Relaxed structures: R-3c Al2O3(01-12) on C2/c Ta2O5(110)

3 cells of Al2O3(01-12) on 2 of Ta2O5(110), with [20-2-1] along [1-10]; the film is strained by +2.8% and −2.0% in the plane and +0.0% along its normal. The learned potential PET-MAD placed the film on the substrate, for up to three pairs of terminations. DFT then relaxed up to 6 Å on each side of the interface, with the rest of the substrate held and the rest of the film rigid, and the same atoms of each slab alone.

The interface (60 Al, 170 O and 32 Ta atoms), relaxed in r2SCAN+rVV10:
262
Lattice="-1.585 6.6548 0 -11.0218 0 0 0 0 50.4" pbc="T T F"
O -9.957 6.513 7.693
O -4.446 6.513 7.693
O -8.931 3.45 7.826
O -3.42 3.45 7.826
Ta -8.878 1.623 8.34
Ta -3.367 1.623 8.34
O -11.392 3.926 8.747
O -5.881 3.926 8.747
O -10.588 1.407 8.846
O -5.077 1.407 8.846
Ta -9.732 5.003 8.936
Ta -4.222 5.003 8.936
O -7.684 1.763 9.703
O -2.173 1.763 9.703
O -8.17 5.627 9.783
O -2.66 5.627 9.783
Ta -11.549 2.69 10.169
Ta -6.038 2.69 10.169
O -10.886 5.959 10.26
O -5.375 5.959 10.26
O -9.727 3.523 10.595
O -4.217 3.523 10.595
O -7.01 3.858 11.329
O -1.5 3.858 11.329
Ta -12.444 6.007 11.304
Ta -6.933 6.007 11.304
O -11.137 1.186 11.407
O -5.626 1.186 11.407
O -8.46 1.565 12.327
O -2.949 1.565 12.327
Ta -8.825 3.437 12.373
Ta -3.314 3.437 12.373
O -8.717 5.546 12.425
O -3.206 5.546 12.425
O -11.486 5.787 13.105
O -5.976 5.787 13.105
O -10.363 3.413 13.365
O -4.852 3.413 13.365
Ta -8.113 0.199 13.591
Ta -2.603 0.199 13.591
O -7.607 3.611 13.874
O -2.096 3.611 13.874
O -6.585 0.906 14.343
O -1.074 0.906 14.343
Ta -11.589 4.319 14.627
Ta -6.078 4.319 14.627
O -9.34 1.105 14.852
O -3.829 1.105 14.852
O -9.801 5.385 15.112
O -4.29 5.385 15.112
O -7.046 5.638 15.76
O -1.535 5.638 15.76
Ta -10.869 1.094 15.885
Ta -5.358 1.094 15.885
O -11.229 2.971 15.934
O -5.718 2.971 15.934
O -8.474 3.305 16.791
O -2.963 3.305 16.791
Ta -8.834 5.182 16.84
Ta -3.323 5.182 16.84
O -7.146 0.638 16.964
O -1.635 0.638 16.964
O -9.902 0.891 17.612
O -4.391 0.891 17.612
O -10.363 5.171 17.872
O -4.852 5.171 17.872
Ta -8.113 1.957 18.098
Ta -2.603 1.957 18.098
O -7.607 5.37 18.381
O -2.096 5.37 18.381
O -6.585 2.665 18.85
O -1.074 2.665 18.85
Ta -11.589 6.077 19.134
Ta -6.078 6.077 19.134
O -9.34 2.863 19.359
O -3.829 2.863 19.359
O -8.216 0.489 19.619
O -2.705 0.489 19.619
O -10.969 0.74 20.288
O -5.478 0.733 20.271
Ta -5.362 2.848 20.378
Ta -10.882 2.871 20.36
O -11.25 4.738 20.438
O -5.713 4.722 20.42
O -8.55 5.077 21.264
Ta -1.682 0.225 21.393
Ta -7.256 0.255 21.362
O -7.192 2.414 21.367
O -1.643 2.436 21.458
O -2.969 5.054 21.507
O -4.404 2.719 22.124
O -9.982 2.767 22.137
O -3.264 0.25 22.372
O -8.832 0.256 22.468
Ta -8.072 3.657 22.574
Ta -2.635 3.475 22.708
O -6.049 0.549 22.828
O -0.498 0.666 22.928
O -6.424 4.338 23.131
O -12.033 4.387 23.359
Ta -9.906 1.345 23.648
Ta -4.465 1.028 23.708
O -8.219 2.33 23.903
O -9.1 4.874 23.903
O -2.801 2.182 24.083
O -3.619 4.698 24.203
Ta -10.769 4.755 24.617
Ta -5.319 4.344 24.666
O -5.297 2.418 24.809
O -6.083 6.2 24.851
O -9.804 0.001 25.113
O -10.414 2.867 25.072
O -11.332 4.646 26.6
O -5.298 4.338 26.68
O -3.009 0.231 26.82
O -1.046 1.997 26.839
O -7.263 2.494 26.822
O -9.353 6.477 26.784
Al -10.569 3.01 26.928
Al -11.149 6.525 26.965
Al -6.377 0.991 27.117
Al -2.765 1.985 27.109
Al -3.659 5.479 27.219
Al -7.076 4.234 27.284
O -2.945 3.793 27.594
O -9.749 1.537 27.682
O -4.704 1.816 27.688
O -8.906 4.017 27.736
O -7.118 6.015 27.709
O -2.037 6.19 27.684
Al -4.016 0.168 28.444
Al -8.266 2.345 28.447
Al -0.614 1.26 28.473
Al -4.786 3.455 28.498
Al -1.334 4.597 28.455
Al -9.052 5.709 28.465
O -10.861 5.798 28.833
O -7.142 0.95 28.898
O -2.437 1.383 28.913
O -11.316 3.163 28.856
O -6.567 3.632 28.926
O -4.504 5.347 28.871
O -4.605 0.548 30.171
O -10.918 0.981 30.164
O -8.803 2.767 30.173
O -4.083 3.198 30.177
O -1.99 4.983 30.159
O -8.309 5.418 30.172
Al -6.432 0.645 30.547
Al -10.632 2.87 30.532
Al -11.424 6.196 30.542
Al -3.017 1.757 30.574
Al -7.226 3.984 30.572
Al -3.81 5.079 30.559
O -2.316 0.114 31.263
O -8.319 0.362 31.265
O -6.518 2.338 31.266
O -1.49 2.582 31.271
O -10.725 4.559 31.25
O -5.689 4.801 31.274
Al -0.79 0.942 31.955
Al -8.401 2.056 31.96
Al -4.992 3.16 31.955
Al -1.581 4.274 31.96
Al -9.194 5.379 31.955
Al -5.784 6.492 31.96
O -3.912 1.719 32.315
O -10.231 2.152 32.311
O -8.114 3.937 32.315
O -3.412 4.37 32.311
O -12.317 6.155 32.315
O -7.614 6.589 32.311
O -1.373 1.35 33.66
O -7.691 1.784 33.655
O -5.576 3.568 33.66
O -11.894 4.002 33.655
O -9.778 5.786 33.66
O -5.074 6.22 33.655
Al -6.612 0.342 34.016
Al -3.204 1.446 34.01
Al -10.814 2.56 34.016
Al -7.407 3.664 34.01
Al -3.995 4.778 34.016
Al -11.609 5.882 34.01
O -10.108 0.922 34.715
O -5.087 1.166 34.726
O -3.288 3.14 34.715
O -9.29 3.384 34.726
O -7.49 5.359 34.715
O -2.47 5.602 34.726
Al -0.969 0.641 35.43
Al -8.582 1.746 35.426
Al -5.172 2.859 35.43
Al -1.763 3.964 35.426
Al -9.374 5.078 35.43
Al -5.965 6.182 35.426
O -7.502 0.304 35.785
O -2.8 0.737 35.781
O -0.683 2.522 35.785
O -7.002 2.956 35.781
O -4.885 4.741 35.785
O -11.204 5.174 35.781
O -0.26 0.369 37.125
O -9.166 2.153 37.131
O -4.462 2.587 37.125
O -2.346 4.372 37.131
O -8.664 4.806 37.125
O -6.548 6.59 37.131
Al -6.795 0.031 37.48
Al -3.383 1.145 37.487
Al -10.997 2.249 37.48
Al -7.585 3.364 37.487
Al -4.177 4.468 37.48
Al -11.787 5.582 37.487
O -6.878 1.726 38.185
O -1.858 1.969 38.196
O -11.081 3.944 38.185
O -6.06 4.187 38.196
O -4.261 6.162 38.185
O -10.262 6.406 38.196
Al -1.151 0.332 38.891
Al -8.763 1.443 38.899
Al -5.353 2.55 38.891
Al -1.944 3.662 38.899
Al -9.555 4.768 38.891
Al -6.146 5.88 38.899
O -4.282 1.108 39.28
O -10.587 1.539 39.28
O -8.484 3.326 39.28
O -3.768 3.757 39.28
O -1.665 5.545 39.28
O -7.97 5.975 39.28
O -1.758 0.709 40.557
O -8.06 1.143 40.554
O -5.961 2.927 40.557
O -1.241 3.361 40.554
O -10.163 5.146 40.557
O -5.443 5.579 40.554
Al -3.577 0.848 40.989
Al -11.163 1.931 41.018
Al -7.78 3.066 40.989
Al -4.344 4.15 41.018
Al -11.982 5.285 40.989
Al -8.546 6.368 41.018
O -10.476 0.31 41.751
O -5.445 0.537 41.807
O -3.656 2.529 41.751
O -9.647 2.755 41.807
O -7.859 4.747 41.751
O -2.827 4.973 41.807
Al -1.452 0.102 42.289
Al -8.799 1.105 42.278
Al -5.654 2.32 42.289
Al -1.979 3.324 42.278
Al -9.856 4.538 42.289
Al -6.181 5.542 42.278
O -3.186 0.02 42.671
O -1.137 1.832 42.711
O -7.388 2.239 42.671
O -5.339 4.051 42.711
O -11.59 4.457 42.671
O -9.541 6.269 42.711

The strained slab of R-3c Al2O3(01-12) alone (60 Al and 90 O atoms), relaxed in r2SCAN+rVV10:
150
Lattice="-1.585 6.6548 0 -11.0218 0 0 0 0 30.24" pbc="T T F"
O -3.041 0.258 7.137
O -7.243 2.476 7.137
O -11.446 4.694 7.137
O -0.99 2.069 7.174
O -5.193 4.287 7.174
O -9.395 6.506 7.174
Al -6.398 0.987 7.565
Al -2.725 1.989 7.556
Al -10.6 3.205 7.565
Al -6.928 4.208 7.556
Al -3.781 5.423 7.565
Al -11.13 6.426 7.556
O -9.755 1.553 8.047
O -2.936 3.772 8.047
O -7.138 5.99 8.047
O -4.722 1.781 8.097
O -8.924 3.999 8.097
O -2.105 6.217 8.097
Al -4.032 0.162 8.825
Al -8.235 2.38 8.825
Al -1.415 4.598 8.825
Al -0.596 1.246 8.852
Al -4.799 3.465 8.852
Al -9.001 5.683 8.852
O -7.134 0.953 9.29
O -2.416 1.386 9.288
O -11.336 3.171 9.29
O -6.618 3.604 9.288
O -4.516 5.39 9.29
O -10.821 5.823 9.288
O -4.609 0.551 10.559
O -10.916 0.983 10.559
O -8.811 2.769 10.56
O -4.096 3.202 10.559
O -1.992 4.988 10.559
O -8.298 5.42 10.559
Al -6.433 0.649 10.948
Al -10.635 2.867 10.948
Al -3.816 5.085 10.948
Al -3.023 1.761 10.957
Al -7.225 3.979 10.957
Al -11.427 6.197 10.957
O -2.32 0.122 11.658
O -8.315 0.364 11.666
O -6.523 2.34 11.657
O -1.495 2.582 11.666
O -10.725 4.559 11.658
O -5.697 4.801 11.666
Al -0.793 0.944 12.349
Al -4.995 3.162 12.349
Al -9.198 5.38 12.349
Al -8.404 2.058 12.354
Al -1.585 4.276 12.354
Al -5.787 6.494 12.354
O -3.915 1.72 12.709
O -10.235 2.154 12.705
O -8.118 3.939 12.709
O -3.415 4.372 12.705
O -12.32 6.157 12.709
O -7.617 6.59 12.705
O -7.695 1.785 14.049
O -11.897 4.004 14.049
O -5.077 6.222 14.049
O -1.377 1.351 14.054
O -5.579 3.57 14.054
O -9.781 5.788 14.054
Al -6.615 0.344 14.41
Al -3.208 1.447 14.404
Al -10.818 2.562 14.41
Al -7.41 3.666 14.404
Al -3.998 4.78 14.41
Al -11.612 5.884 14.404
O -10.111 0.924 15.109
O -5.091 1.167 15.12
O -3.292 3.142 15.109
O -9.293 3.386 15.12
O -7.494 5.36 15.109
O -2.473 5.604 15.12
Al -0.973 0.643 15.824
Al -8.586 1.747 15.819
Al -5.175 2.861 15.824
Al -1.766 3.966 15.819
Al -9.377 5.079 15.824
Al -5.968 6.184 15.819
O -7.505 0.306 16.179
O -2.803 0.739 16.175
O -0.686 2.524 16.179
O -7.005 2.957 16.175
O -4.888 4.742 16.179
O -11.207 5.175 16.175
O -0.263 0.371 17.519
O -9.169 2.155 17.525
O -4.465 2.589 17.519
O -2.349 4.373 17.525
O -8.668 4.807 17.519
O -6.552 6.591 17.525
Al -6.798 0.033 17.874
Al -3.386 1.147 17.881
Al -11 2.251 17.874
Al -7.588 3.365 17.881
Al -4.181 4.469 17.874
Al -11.79 5.584 17.881
O -6.882 1.727 18.579
O -1.861 1.971 18.59
O -11.084 3.945 18.579
O -6.063 4.189 18.59
O -4.264 6.164 18.579
O -10.266 6.407 18.59
Al -1.154 0.333 19.284
Al -8.767 1.445 19.293
Al -5.356 2.551 19.284
Al -1.947 3.663 19.293
Al -9.559 4.77 19.284
Al -6.149 5.881 19.293
O -4.285 1.109 19.674
O -10.591 1.54 19.674
O -8.488 3.328 19.674
O -3.771 3.759 19.674
O -1.668 5.546 19.674
O -7.973 5.977 19.674
O -8.064 1.144 20.948
O -1.244 3.363 20.948
O -5.446 5.581 20.948
O -1.762 0.711 20.951
O -5.964 2.929 20.951
O -10.166 5.147 20.951
Al -3.581 0.85 21.383
Al -11.166 1.933 21.412
Al -7.783 3.068 21.383
Al -4.347 4.151 21.412
Al -11.985 5.286 21.383
Al -8.549 6.37 21.412
O -10.479 0.312 22.145
O -3.659 2.53 22.145
O -7.862 4.748 22.145
O -5.448 0.538 22.201
O -9.65 2.757 22.201
O -2.831 4.975 22.201
Al -1.455 0.103 22.683
Al -8.802 1.107 22.672
Al -5.657 2.321 22.683
Al -1.983 3.325 22.672
Al -9.859 4.54 22.683
Al -6.185 5.544 22.672
O -3.189 0.022 23.065
O -1.14 1.834 23.105
O -7.391 2.24 23.065
O -5.342 4.052 23.105
O -11.594 4.458 23.065
O -9.544 6.271 23.105
